Relaxed surfaces of Ti10Li4NaB24 (P6/mmm)

Miller indices refer to the conventional cell with roughly a = 6.1 Å, c = 24.7 Å. A slab's termination, or an adsorbate's site, needn't be the most stable one. Unless it was free, the lattice is the bulk crystal's, which may come from another functional.

A (20-23) slab (240 B, 40 Li, 10 Na and 100 Ti atoms), relaxed in r2SCAN with the first 234 atoms held:
390
Lattice="6.0526 0 0 3.0263 52.7938 0 0 0 30.4958" pbc="T T F"
B 1.513 25.331 11.558
B 4.539 25.331 11.558
B 3.026 51.728 11.557
B 6.053 51.728 11.558
B 3.026 5.577 11.798
B 6.053 5.575 11.799
Ti 1.513 20.199 11.787
Ti 4.539 20.199 11.787
B 4.541 31.973 11.8
B 7.564 31.973 11.8
Ti 3.026 46.596 11.786
Ti 6.053 46.596 11.787
B 1.514 15.095 12.025
B 4.538 15.095 12.025
B 3.026 41.493 12.023
B 6.053 41.494 12.025
B 3.026 18.403 12.141
B 6.053 18.403 12.141
B 4.539 44.8 12.141
B 7.566 44.8 12.141
Ti 1.513 3.806 12.162
Ti 4.539 3.806 12.162
Ti 3.026 30.203 12.162
Ti 6.053 30.2 12.162
Na 3.026 36.603 12.329
Li 3.026 13.41 12.414
Li 6.053 13.451 12.426
B 3.026 25.071 12.392
B 6.053 25.071 12.391
Li 4.539 39.848 12.426
Li 7.566 39.848 12.426
B 4.539 51.468 12.391
B 7.566 51.468 12.391
B 3.026 2.009 12.517
B 6.053 2.009 12.517
B 4.539 28.406 12.517
B 7.566 28.406 12.517
Ti 1.513 23.274 12.746
Ti 4.539 23.274 12.746
Ti 3.026 49.671 12.746
Ti 6.053 49.671 12.746
B 1.513 18.143 12.975
B 4.539 18.143 12.975
B 3.026 44.54 12.975
B 6.053 44.539 12.975
Li 1.513 6.701 13.066
Li 4.539 6.701 13.066
B 3.026 21.478 13.101
B 6.053 21.478 13.101
Li 3.026 33.098 13.066
Li 6.053 33.138 13.078
B 4.539 47.875 13.101
B 7.566 47.875 13.101
Na 6.053 9.946 13.163
Ti 3.026 16.349 13.331
Ti 6.053 16.346 13.33
Ti 4.539 42.743 13.33
Ti 7.566 42.743 13.33
B 1.513 1.749 13.351
B 4.539 1.749 13.351
B 3.026 28.146 13.351
B 6.053 28.146 13.351
B 3.026 5.055 13.467
B 6.053 5.056 13.469
B 4.541 31.453 13.467
B 7.564 31.453 13.467
B 1.514 14.575 13.692
B 4.538 14.575 13.692
Ti 1.513 26.349 13.706
Ti 4.539 26.349 13.706
B 3.026 40.974 13.693
B 6.053 40.972 13.694
Ti 3.026 52.747 13.706
Ti 6.053 52.746 13.706
B 1.513 21.217 13.935
B 4.539 21.217 13.935
B 3.026 47.614 13.935
B 6.053 47.614 13.935
B 3.026 24.551 14.059
B 6.053 24.551 14.059
B 4.539 50.947 14.059
B 7.566 50.947 14.059
B 1.512 4.796 14.302
B 4.541 4.796 14.302
Ti 3.026 19.418 14.288
Ti 6.053 19.419 14.288
B 3.026 31.191 14.301
B 6.053 31.193 14.3
Ti 4.539 45.815 14.288
Ti 7.566 45.815 14.288
B 3.026 14.315 14.525
B 6.053 14.317 14.527
B 4.541 40.712 14.527
B 7.564 40.712 14.527
B 1.513 17.622 14.643
B 4.539 17.622 14.643
B 3.026 44.019 14.643
B 6.053 44.019 14.643
Ti 3.026 3.025 14.664
Ti 6.053 3.023 14.663
Ti 4.539 29.422 14.664
Ti 7.566 29.422 14.664
Na 3.026 9.425 14.831
Li 1.513 12.67 14.928
Li 4.539 12.67 14.928
B 1.513 24.29 14.893
B 4.539 24.29 14.893
Li 6.053 39.027 14.916
Li 3.026 39.067 14.928
B 3.026 50.687 14.893
B 6.053 50.687 14.893
B 1.513 1.228 15.019
B 4.539 1.228 15.019
B 3.026 27.625 15.019
B 6.053 27.626 15.019
Ti 3.026 22.494 15.248
Ti 6.053 22.494 15.248
Ti 4.539 48.891 15.248
Ti 7.566 48.891 15.248
B 3.026 17.362 15.477
B 6.053 17.362 15.477
B 4.539 43.759 15.477
B 7.566 43.759 15.477
Li 3.026 5.92 15.568
Li 6.053 5.961 15.58
B 1.513 20.697 15.602
B 4.539 20.697 15.602
Li 4.539 32.317 15.568
Li 7.566 32.317 15.568
B 3.026 47.094 15.602
B 6.053 47.094 15.602
Na 3.026 35.562 15.665
Ti 1.513 15.565 15.831
Ti 4.539 15.565 15.831
Ti 3.026 41.962 15.831
Ti 6.053 41.965 15.832
B 3.026 0.968 15.853
B 6.053 0.968 15.853
B 4.539 27.365 15.853
B 7.566 27.365 15.853
B 1.512 4.276 15.969
B 4.541 4.276 15.969
B 3.026 30.672 15.971
B 6.053 30.671 15.969
B 3.026 13.796 16.195
B 6.053 13.794 16.196
Ti 3.026 25.569 16.207
Ti 6.053 25.569 16.207
B 4.541 40.192 16.193
B 7.564 40.192 16.193
Ti 4.539 51.966 16.207
Ti 7.566 51.966 16.207
B 3.026 20.437 16.436
B 6.053 20.437 16.436
B 4.539 46.834 16.436
B 7.566 46.834 16.436
B 1.513 23.77 16.561
B 4.539 23.77 16.561
B 3.026 50.167 16.561
B 6.053 50.167 16.561
B 3.026 4.014 16.803
B 6.053 4.016 16.802
Ti 1.513 18.638 16.79
Ti 4.539 18.638 16.79
B 4.538 30.412 16.804
B 7.567 30.412 16.804
Ti 3.026 45.035 16.79
Ti 6.053 45.035 16.79
B 1.512 13.534 17.029
B 4.541 13.534 17.029
B 3.026 39.933 17.029
B 6.053 39.932 17.027
B 3.026 16.841 17.145
B 6.053 16.842 17.145
B 4.539 43.239 17.145
B 7.566 43.239 17.145
Ti 1.513 2.245 17.166
Ti 4.539 2.245 17.166
Ti 3.026 28.639 17.165
Ti 6.053 28.642 17.166
Na 6.053 35.042 17.333
Li 6.053 11.849 17.418
Li 3.026 11.89 17.43
B 3.026 23.51 17.395
B 6.053 23.51 17.395
Li 4.539 38.286 17.43
Li 7.566 38.286 17.43
B 4.539 49.907 17.395
B 7.566 49.907 17.395
B 3.026 0.448 17.521
B 6.053 0.448 17.521
B 4.539 26.845 17.521
B 7.566 26.845 17.521
Ti 1.513 21.713 17.75
Ti 4.539 21.713 17.75
Ti 3.026 48.11 17.75
Ti 6.053 48.11 17.75
B 1.513 16.581 17.979
B 4.539 16.581 17.979
B 3.026 42.978 17.979
B 6.053 42.978 17.979
Li 1.513 5.14 18.069
Li 4.539 5.14 18.069
B 3.026 19.916 18.104
B 6.053 19.916 18.104
Li 6.053 31.537 18.069
Li 3.026 31.577 18.082
B 4.539 46.313 18.104
B 7.566 46.313 18.104
Na 3.026 8.385 18.167
Ti 3.026 14.784 18.333
Ti 6.053 14.787 18.334
Ti 4.539 41.181 18.333
Ti 7.566 41.181 18.333
B 1.513 0.188 18.355
B 4.539 0.188 18.355
B 3.026 26.585 18.355
B 6.053 26.585 18.355
B 3.026 3.494 18.473
B 6.053 3.493 18.471
B 4.538 29.892 18.471
B 7.567 29.892 18.471
B 1.512 13.014 18.695
B 4.541 13.014 18.695
Ti 1.513 24.788 18.709
Ti 4.539 24.788 18.709
B 3.026 39.41 18.698
B 6.053 39.412 18.697
Ti 3.026 51.185 18.709
Ti 6.053 51.185 18.709
B 1.513 19.656 18.938
B 4.539 19.656 18.938
B 3.026 46.053 18.938
B 6.053 46.053 18.938
Li 3.026 15.311 7.331
Li 6.053 15.311 7.332
B 4.54 29.818 7.759
B 7.565 29.818 7.759
Ti 1.513 24.716 7.869
Ti 4.539 24.716 7.869
B 3.026 23.094 8.158
B 6.053 23.094 8.158
B 3.026 29.647 8.254
B 6.053 29.645 8.256
Ti 3.026 17.905 8.465
Ti 6.053 17.906 8.465
B 1.513 16.233 8.693
B 4.539 16.233 8.693
B 1.513 22.717 8.85
B 4.539 22.717 8.85
Ti 4.54 27.831 8.761
Ti 7.565 27.831 8.761
B 4.539 33.04 8.813
B 7.566 33.04 8.813
B 3.026 26.06 9.026
B 6.053 26.06 9.027
Ti 3.026 20.996 9.338
Ti 6.053 20.997 9.338
B 3.026 32.899 9.269
B 6.053 32.914 9.273
B 3.026 15.897 9.492
B 6.053 15.9 9.493
B 1.513 19.203 9.62
B 4.539 19.203 9.62
Ti 4.539 30.942 9.684
Ti 7.566 30.942 9.684
Li 1.51 14.286 9.897
Li 4.542 14.286 9.897
B 1.513 25.812 9.873
B 4.539 25.812 9.873
Li 3.026 40.668 9.939
Li 6.053 40.773 9.902
B 3.026 29.155 9.988
B 6.053 29.153 9.989
Na 6.053 37.228 10.177
B 1.513 2.665 10.259
B 4.54 2.665 10.259
Ti 3.026 24.045 10.277
Ti 6.053 24.045 10.277
Ti 4.54 50.361 10.376
Ti 7.566 50.361 10.376
B 3.026 18.944 10.467
B 6.053 18.944 10.467
B 1.513 22.248 10.596
B 4.539 22.248 10.596
B 3.026 48.724 10.64
B 6.053 48.724 10.64
B 3.026 2.477 10.762
B 6.053 2.475 10.762
Ti 1.513 17.15 10.838
Ti 4.539 17.15 10.838
B 4.539 28.906 10.832
B 7.566 28.906 10.832
Li 4.534 33.995 10.764
Li 7.571 33.995 10.764
B 3.026 32.275 10.98
B 6.053 32.281 10.984
Ti 3.026 43.478 10.968
Ti 6.053 43.48 10.972
B 1.514 5.747 11.237
B 4.539 5.747 11.237
B 3.026 15.353 11.175
B 6.053 15.357 11.176
Ti 3.026 27.105 11.198
Ti 6.053 27.105 11.199
B 4.539 41.822 11.212
B 7.566 41.822 11.212
Ti 1.513 0.681 11.27
Ti 4.54 0.681 11.27
B 4.539 48.339 11.337
B 7.566 48.339 11.337
B 3.026 21.989 11.427
B 6.053 21.99 11.428
B 3.026 22.993 19.078
B 6.053 22.993 19.078
B 4.539 49.393 19.149
B 7.566 49.393 19.149
Ti 3.026 17.864 19.249
Ti 6.053 17.863 19.248
Ti 4.54 44.383 19.233
Ti 7.566 44.383 19.233
B 1.514 3.164 19.284
B 4.539 3.164 19.284
B 3.026 29.634 19.313
B 6.053 29.633 19.314
B 4.539 39.236 19.254
B 7.566 39.236 19.254
Ti 3.026 1.511 19.53
Ti 6.053 1.509 19.526
B 3.026 12.713 19.513
B 6.053 12.705 19.509
Ti 4.539 27.844 19.646
Ti 7.566 27.844 19.646
Li 1.52 10.986 19.728
Li 4.532 10.986 19.728
B 1.513 16.081 19.658
B 4.539 16.081 19.658
B 3.026 49.182 19.658
B 6.053 49.183 19.658
B 3.026 42.535 19.758
B 6.053 42.538 19.757
B 1.513 22.732 19.92
B 4.54 22.732 19.92
B 3.026 26.069 20.027
B 6.053 26.072 20.03
Ti 3.026 20.917 20.247
Ti 6.053 20.917 20.247
B 4.54 42.333 20.24
B 7.565 42.333 20.24
Na 6.053 7.772 20.329
B 3.026 15.846 20.514
B 6.053 15.848 20.513
Li 6.053 4.219 20.592
Li 3.026 4.319 20.559
Li 4.531 30.752 20.608
Li 7.574 30.752 20.608
B 1.513 19.154 20.655
B 4.539 19.154 20.655
Ti 1.513 14.039 20.803
Ti 4.539 14.039 20.803
Na 6.053 33.8 20.786
B 1.512 25.818 20.875
B 4.54 25.818 20.875
B 3.026 29.087 20.984
B 6.053 29.091 20.983
Ti 3.026 24.058 21.147
Ti 6.053 24.059 21.147
B 3.026 12.087 21.223
B 6.053 12.071 21.219
B 3.026 18.829 21.376
B 6.053 18.829 21.375
B 1.514 11.942 21.675
B 4.539 11.942 21.675
Ti 1.513 17.194 21.729
Ti 4.54 17.194 21.729
B 1.513 22.234 21.655
B 4.539 22.234 21.655
B 4.541 28.765 21.783
B 7.565 28.765 21.783
Ti 3.026 27.115 22.031
Ti 6.053 27.124 22.04
B 3.026 22.056 22.149
B 6.053 22.058 22.15
B 3.026 15.344 22.26
B 6.053 15.35 22.258
B 1.513 15.151 22.738
B 4.54 15.151 22.738
Na 3.026 32.968 22.874
Li 3.026 29.748 23.141
Li 6.053 29.974 23.051

A (20-21) slab (192 B, 32 Li, 8 Na and 80 Ti atoms), relaxed in r2SCAN with the first 152 atoms held:
312
Lattice="6.0526 0 0 3.0263 50.6693 0 0 0 28.3934" pbc="T T F"
Na 3.026 11.628 11.82
B 1.513 3.81 11.885
B 4.539 3.81 11.885
Ti 1.513 21.046 11.921
Ti 4.539 21.046 11.921
B 3.026 29.145 11.885
B 6.053 29.145 11.885
Ti 3.026 46.381 11.921
Ti 6.053 46.381 11.921
B 1.512 6.985 12.216
B 4.541 6.985 12.216
B 3.026 32.32 12.214
B 6.053 32.318 12.215
B 3.026 16.182 12.294
B 6.053 16.18 12.295
Ti 1.513 24.25 12.254
Ti 4.539 24.25 12.254
B 4.538 41.515 12.293
B 7.567 41.515 12.293
Ti 3.026 49.585 12.254
Ti 6.053 49.585 12.254
Ti 3.026 2.12 12.588
Ti 6.053 2.12 12.588
B 3.026 19.355 12.624
B 6.053 19.355 12.624
Ti 4.539 27.454 12.588
Ti 7.566 27.454 12.588
B 4.539 44.69 12.624
B 7.566 44.69 12.624
Na 6.053 36.872 12.689
Ti 3.026 5.321 12.921
Ti 6.053 5.318 12.92
Ti 4.539 30.656 12.921
Ti 7.566 30.656 12.921
B 3.026 22.559 12.957
B 6.053 22.559 12.957
B 4.539 47.894 12.957
B 7.566 47.894 12.957
Li 3.026 8.338 13.234
Li 6.053 8.38 13.239
B 1.512 16.09 13.163
B 4.541 16.09 13.163
Li 4.539 33.672 13.234
Li 7.566 33.672 13.234
B 3.026 41.425 13.161
B 6.053 41.426 13.162
B 1.513 0.426 13.29
B 4.539 0.426 13.29
B 3.026 25.761 13.29
B 6.053 25.761 13.29
B 1.513 19.265 13.492
B 4.539 19.265 13.492
B 3.026 44.6 13.492
B 6.053 44.599 13.492
B 1.513 3.63 13.623
B 4.539 3.63 13.623
B 3.026 28.965 13.623
B 6.053 28.964 13.623
B 1.513 22.469 13.826
B 4.539 22.469 13.826
B 3.026 47.803 13.826
B 6.053 47.803 13.826
Li 6.053 14.515 13.877
Li 3.026 14.557 13.881
Li 4.539 39.892 13.881
Li 7.566 39.892 13.881
B 1.512 6.805 13.952
B 4.541 6.805 13.952
B 3.026 32.137 13.953
B 6.053 32.139 13.955
B 3.026 0.336 14.159
B 6.053 0.336 14.159
Ti 3.026 17.573 14.195
Ti 6.053 17.576 14.195
B 4.539 25.67 14.159
B 7.566 25.67 14.159
Ti 4.539 42.908 14.195
Ti 7.566 42.908 14.195
Na 3.026 36.692 14.427
B 3.026 3.54 14.492
B 6.053 3.539 14.492
Ti 3.026 20.775 14.528
Ti 6.053 20.775 14.528
B 4.539 28.874 14.492
B 7.566 28.874 14.492
Ti 4.539 46.11 14.528
Ti 7.566 46.11 14.528
B 3.026 6.712 14.822
B 6.053 6.714 14.821
B 4.541 32.049 14.823
B 7.564 32.049 14.823
B 1.512 15.909 14.899
B 4.541 15.909 14.899
Ti 3.026 23.979 14.861
Ti 6.053 23.979 14.861
B 3.026 41.246 14.9
B 6.053 41.244 14.902
Ti 4.539 49.314 14.861
Ti 7.566 49.314 14.861
Ti 1.513 1.848 15.194
Ti 4.539 1.848 15.194
B 1.513 19.084 15.23
B 4.539 19.084 15.23
Ti 3.026 27.183 15.194
Ti 6.053 27.183 15.194
B 3.026 44.419 15.23
B 6.053 44.419 15.23
Na 3.026 11.267 15.296
Ti 1.513 5.05 15.527
Ti 4.539 5.05 15.527
Ti 3.026 30.385 15.527
Ti 6.053 30.382 15.527
B 1.513 22.288 15.564
B 4.539 22.288 15.564
B 3.026 47.622 15.564
B 6.053 47.622 15.564
Li 1.513 8.066 15.841
Li 4.539 8.066 15.841
B 3.026 15.821 15.769
B 6.053 15.819 15.768
Li 3.026 33.401 15.841
Li 6.053 33.443 15.845
B 4.541 41.154 15.77
B 7.564 41.154 15.77
B 3.026 0.155 15.897
B 6.053 0.155 15.897
B 4.539 25.49 15.897
B 7.566 25.49 15.897
B 3.026 18.994 16.099
B 6.053 18.994 16.099
B 4.539 44.328 16.099
B 7.566 44.328 16.099
B 3.026 3.359 16.23
B 6.053 3.359 16.23
B 4.539 28.693 16.23
B 7.566 28.693 16.23
B 3.026 22.197 16.432
B 6.053 22.197 16.432
B 4.539 47.532 16.432
B 7.566 47.532 16.432
Li 1.513 14.286 16.488
Li 4.539 14.286 16.488
Li 3.026 39.621 16.488
Li 6.053 39.579 16.484
B 3.026 6.533 16.561
B 6.053 6.532 16.56
B 4.541 31.868 16.559
B 7.564 31.868 16.559
B 1.513 0.065 16.765
B 4.539 0.065 16.765
B 3.026 25.399 16.765
B 6.053 25.399 16.765
B 3.026 19.793 7.675
B 6.053 19.792 7.674
B 3.026 23.04 7.988
B 6.053 23.04 7.988
B 1.513 19.7 8.195
B 4.539 19.7 8.195
B 3.026 26.297 8.323
B 6.053 26.297 8.323
B 1.513 22.998 8.532
B 4.539 22.998 8.532
Li 3.026 15.05 8.732
Li 6.053 15.164 8.658
B 3.026 29.53 8.681
B 6.053 29.531 8.681
B 4.539 26.226 8.866
B 7.566 26.226 8.866
B 1.514 7.342 9.036
B 4.538 7.342 9.036
Ti 3.026 18.02 9.062
Ti 6.053 18.027 9.067
B 4.539 29.515 9.212
B 7.566 29.515 9.212
Ti 3.026 21.266 9.33
Ti 6.053 21.267 9.331
B 3.026 7.235 9.488
B 6.053 7.251 9.486
Na 6.053 11.845 9.673
B 1.514 16.456 9.727
B 4.539 16.456 9.727
Ti 3.026 24.514 9.667
Ti 6.053 24.514 9.667
B 1.513 19.581 9.999
B 4.539 19.581 9.999
Ti 3.026 27.754 10.002
Ti 6.053 27.755 10.003
B 1.513 22.822 10.326
B 4.539 22.822 10.326
B 3.026 44.885 10.284
B 6.053 44.884 10.284
Ti 1.513 5.483 10.418
Ti 4.539 5.483 10.418
Ti 3.026 30.976 10.4
Ti 6.053 30.972 10.403
B 3.026 16.324 10.562
B 6.053 16.329 10.562
Li 6.053 33.876 10.608
B 3.026 48.142 10.585
B 6.053 48.142 10.585
Li 1.523 8.716 10.744
Li 4.53 8.716 10.744
B 4.539 26.034 10.659
B 7.566 26.034 10.659
Li 3.026 33.945 10.682
B 4.539 44.796 10.807
B 7.566 44.796 10.807
B 3.026 0.685 10.918
B 6.053 0.686 10.918
B 3.026 19.5 10.875
B 6.053 19.502 10.876
B 4.539 29.262 11.004
B 7.566 29.262 11.004
B 3.026 3.962 11.071
B 6.053 3.963 11.07
B 4.54 48.081 11.145
B 7.566 48.081 11.145
B 3.026 22.73 11.202
B 6.053 22.73 11.203
B 3.026 7.048 11.332
B 6.053 7.056 11.333
Li 1.503 14.791 11.279
Li 4.549 14.791 11.279
Li 3.026 40.139 11.322
Li 6.053 40.227 11.258
B 4.539 32.378 11.365
B 7.566 32.378 11.365
B 1.513 0.641 11.477
B 4.539 0.641 11.477
B 3.026 25.948 11.537
B 6.053 25.947 11.537
Ti 1.513 17.832 11.611
Ti 4.539 17.832 11.611
Ti 3.026 43.114 11.665
Ti 6.053 43.118 11.67
Ti 1.514 17.348 16.698
Ti 4.538 17.348 16.698
Ti 3.026 42.658 16.815
Ti 6.053 42.663 16.816
Ti 1.512 20.53 16.993
Ti 4.54 20.53 16.993
B 1.514 3.268 17.106
B 4.539 3.268 17.106
B 3.026 28.556 17.115
B 6.053 28.556 17.114
Ti 3.026 45.848 17.132
Ti 6.053 45.847 17.132
Ti 1.514 23.72 17.338
Ti 4.539 23.72 17.338
B 1.514 6.369 17.409
B 4.539 6.369 17.409
Na 6.053 11.021 17.411
B 3.026 31.78 17.433
B 6.053 31.785 17.433
B 4.541 40.968 17.512
B 7.564 40.968 17.512
Ti 3.026 49.053 17.469
Ti 6.053 49.053 17.469
B 3.026 15.703 17.649
B 6.053 15.693 17.649
Ti 4.54 26.904 17.662
Ti 7.565 26.904 17.662
Ti 3.026 1.563 17.771
Ti 6.053 1.563 17.77
Na 3.026 36.343 17.791
B 4.539 44.166 17.853
B 7.566 44.166 17.853
Ti 4.539 30.097 18.028
Ti 7.566 30.097 18.028
Ti 3.026 4.76 18.075
Ti 6.053 4.757 18.071
B 1.514 15.618 18.129
B 4.539 15.618 18.129
B 4.539 47.366 18.178
B 7.566 47.366 18.178
Li 3.026 7.752 18.419
Li 4.537 33.289 18.37
Li 7.568 33.289 18.37
B 3.026 40.883 18.384
B 6.053 40.88 18.383
Li 6.053 7.65 18.482
B 4.539 50.573 18.514
B 7.566 50.573 18.514
B 3.026 44.114 18.743
B 6.053 44.114 18.743
B 1.513 3.131 18.908
B 4.539 3.131 18.908
Li 4.538 39.215 18.997
Li 7.567 39.215 18.997
B 3.026 47.275 19.068
B 6.053 47.275 19.069
B 3.026 31.581 19.269
B 6.053 31.589 19.272
Ti 4.539 42.411 19.312
Ti 7.566 42.411 19.312
B 3.026 50.466 19.399
B 6.053 50.466 19.399
Ti 4.54 45.619 19.617
Ti 7.566 45.619 19.617
B 3.026 2.899 19.664
B 6.053 2.898 19.664
B 4.539 31.592 19.735
B 7.566 31.592 19.735
Na 6.053 36.109 19.945
Ti 4.539 48.799 19.949
Ti 7.566 48.799 19.949
B 3.026 40.705 20.225
B 6.053 40.698 20.226
Ti 1.513 1.369 20.272
Ti 4.54 1.369 20.272
B 4.539 40.599 20.679
B 7.566 40.599 20.679
